Relaxed point defects in Co7Pt (Fm-3m)

Each is one defect in a periodic cell, named by the atoms that it adds and removes. Nearby atoms may have rearranged, and its site needn't be the most stable one. Unless it was free, the lattice is the bulk crystal's, which may come from another functional.

Ni in place of one Pt atom (Co56NiPt7, net moment 109.1 μB), relaxed in r2SCAN:
64
Lattice="7.1815 0 -7.1815 -7.1815 -7.1815 0 0 7.1815 -7.1815" pbc="T T T"
Co 1.803 1.801 -14.358
Co 3.595 3.593 -14.354
Co 5.387 5.385 -14.358
Co 0.001 -1.797 -12.563
Co -1.795 -0.001 -12.563
Co 1.803 0.005 -12.563
Co 0.007 1.801 -12.563
Co 3.595 1.833 -12.531
Co 1.834 3.593 -12.531
Co 5.355 3.593 -12.531
Co 3.595 5.353 -12.531
Pt 0.004 0.002 -10.771
Co 3.595 0.009 -10.771
Co -1.791 1.798 -10.771
Co 1.834 1.833 -10.771
Co 5.355 1.832 -10.771
Co 0.011 3.593 -10.771
Ni 3.594 3.593 -10.771
Co 7.178 3.593 -10.771
Co 1.834 5.353 -10.771
Co 5.355 5.353 -10.771
Co 3.595 7.176 -10.771
Co 0.001 -5.38 -8.979
Co 0 -1.797 -8.979
Co -5.379 -0.001 -8.979
Co -1.795 -0.001 -8.979
Co 1.803 0.005 -8.979
Co 5.387 0.006 -8.979
Co -3.587 1.798 -8.976
Co 0.007 1.801 -8.979
Co 3.595 1.832 -9.01
Co -1.792 3.593 -8.976
Co 1.834 3.593 -9.01
Co 5.355 3.593 -9.01
Co 0.007 5.385 -8.979
Co 3.595 5.353 -9.01
Co -1.795 -5.381 -7.183
Pt 0.004 -3.589 -7.18
Co -5.379 -1.796 -7.183
Co -1.795 -1.797 -7.183
Co 1.803 -1.796 -7.177
Co -7.178 0.002 -7.18
Pt -3.587 0.002 -7.18
Co 0.004 0.002 -7.18
Pt 3.595 0.002 -7.18
Co -1.795 1.801 -7.177
Co 1.803 1.801 -7.183
Pt 0.004 3.593 -7.18
Co 3.595 3.593 -7.187
Co -3.587 -5.384 -5.385
Co -5.382 -3.589 -5.385
Co -1.792 -3.589 -5.384
Co -3.587 -1.793 -5.384
Co 0.007 -1.797 -5.381
Co -1.795 0.006 -5.381
Co 1.803 -0.001 -5.381
Co 0.001 1.801 -5.381
Co -5.382 -5.384 -3.589
Pt -3.587 -3.589 -3.589
Co -5.382 -1.793 -3.589
Co -1.792 -1.793 -3.589
Pt 0.004 0.002 -3.589
Co -5.382 -3.589 -1.794
Co -3.587 -1.793 -1.794

Cr in place of one Co atom (Co55CrPt8, net moment 103.5 μB), relaxed in r2SCAN:
64
Lattice="7.1815 0 -7.1815 -7.1815 -7.1815 0 0 7.1815 -7.1815" pbc="T T T"
Cr 0.004 1.798 -12.566
Co 3.581 1.798 -12.566
Co 3.595 5.389 -12.566
Co 5.367 7.161 -12.563
Co -1.788 -1.795 -10.77
Co 1.796 -1.795 -10.77
Co -3.585 0 -10.768
Pt 0.004 0.004 -10.773
Co 3.592 0 -10.768
Pt 3.599 3.595 -10.769
Co 1.802 5.389 -10.769
Co -1.815 1.794 -10.748
Co 1.822 1.794 -10.748
Co 0.004 3.614 -10.75
Co -1.788 -3.588 -8.977
Co 1.796 -3.588 -8.977
Co -3.582 -1.793 -8.976
Co 0.004 -1.793 -8.975
Co 3.589 -1.793 -8.976
Co -5.379 0 -8.977
Co -1.788 0.002 -8.974
Co 1.796 0.002 -8.974
Co -3.587 1.798 -8.975
Co 0.004 1.802 -8.979
Co 3.595 1.798 -8.975
Co 1.802 3.595 -8.974
Co 0.004 5.388 -8.975
Co -3.585 -3.586 -7.182
Pt 0.004 -3.591 -7.178
Co 3.592 -3.586 -7.182
Co -5.379 -1.794 -7.182
Co -1.788 -1.792 -7.18
Co 1.796 -1.792 -7.181
Pt -3.583 0 -7.182
Co 0.004 0.002 -7.181
Pt 3.59 0 -7.182
Co -1.792 1.799 -7.179
Co 1.799 1.799 -7.179
Co 5.367 1.801 -7.203
Pt 0.004 3.594 -7.181
Co 0.004 7.162 -7.201
Co -3.573 -5.384 -5.385
Co -5.382 -3.589 -5.387
Co -1.815 -3.566 -5.388
Co 1.822 -3.566 -5.388
Co -7.178 -1.79 -5.389
Co -3.587 -1.793 -5.385
Co 0.004 -1.797 -5.38
Co -5.359 -0.021 -5.382
Co -1.792 0.003 -5.383
Co 1.799 0.003 -5.383
Co 0.004 1.797 -5.385
Co -1.792 3.592 -5.387
Co -5.382 -5.386 -3.59
Co -7.178 -3.588 -3.589
Pt -3.591 -3.587 -3.588
Co -1.794 -1.792 -3.587
Pt 0.004 0.001 -3.588
Co -1.792 1.796 -3.59
Co -7.178 -5.389 -1.791
Co -1.794 -3.586 -1.793
Co -1.794 0 -1.795
Co -5.359 -5.381 -0.022
Co -1.794 -1.794 -0.001

Cr in place of one Pt atom (Co56CrPt7, net moment 105.2 μB), relaxed in r2SCAN:
64
Lattice="7.1815 0 -7.1815 -7.1815 -7.1815 0 0 7.1815 -7.1815" pbc="T T T"
Co 1.801 1.8 -14.359
Co 3.594 3.593 -14.352
Co 5.388 5.386 -14.359
Co 0.002 -1.796 -12.564
Co -1.794 0 -12.564
Co 1.801 0.005 -12.564
Co 0.007 1.8 -12.564
Co 3.595 1.818 -12.546
Co 1.819 3.593 -12.546
Co 5.37 3.593 -12.547
Co 3.595 5.368 -12.546
Pt 0.004 0.002 -10.771
Co 3.594 0.012 -10.771
Co -1.792 1.798 -10.771
Co 1.819 1.818 -10.771
Co 5.37 1.817 -10.771
Co 0.013 3.593 -10.771
Cr 3.595 3.593 -10.771
Co 7.176 3.593 -10.771
Co 1.819 5.368 -10.771
Co 5.37 5.368 -10.771
Co 3.594 7.174 -10.771
Co 0.002 -5.381 -8.978
Co 0.002 -1.796 -8.978
Co -5.38 0 -8.978
Co -1.794 0 -8.978
Co 1.801 0.005 -8.978
Co 5.388 0.005 -8.978
Co -3.587 1.798 -8.976
Co 0.007 1.8 -8.978
Co 3.595 1.817 -8.996
Co -1.792 3.593 -8.976
Co 1.819 3.593 -8.996
Co 5.37 3.593 -8.995
Co 0.007 5.386 -8.978
Co 3.595 5.368 -8.996
Co -1.794 -5.382 -7.183
Pt 0.004 -3.589 -7.18
Co -5.38 -1.795 -7.183
Co -1.794 -1.796 -7.183
Co 1.801 -1.795 -7.178
Co -7.178 0.002 -7.18
Pt -3.587 0.002 -7.18
Co 0.004 0.002 -7.18
Pt 3.595 0.002 -7.18
Co -1.794 1.8 -7.178
Co 1.802 1.8 -7.183
Pt 0.004 3.593 -7.18
Co 3.594 3.593 -7.19
Co -3.587 -5.383 -5.384
Co -5.381 -3.589 -5.384
Co -1.792 -3.588 -5.384
Co -3.587 -1.794 -5.384
Co 0.007 -1.795 -5.383
Co -1.794 0.005 -5.383
Co 1.802 0 -5.382
Co 0.002 1.8 -5.382
Co -5.381 -5.383 -3.589
Pt -3.587 -3.589 -3.589
Co -5.381 -1.794 -3.589
Co -1.792 -1.794 -3.589
Pt 0.004 0.002 -3.589
Co -5.381 -3.588 -1.794
Co -3.587 -1.794 -1.794
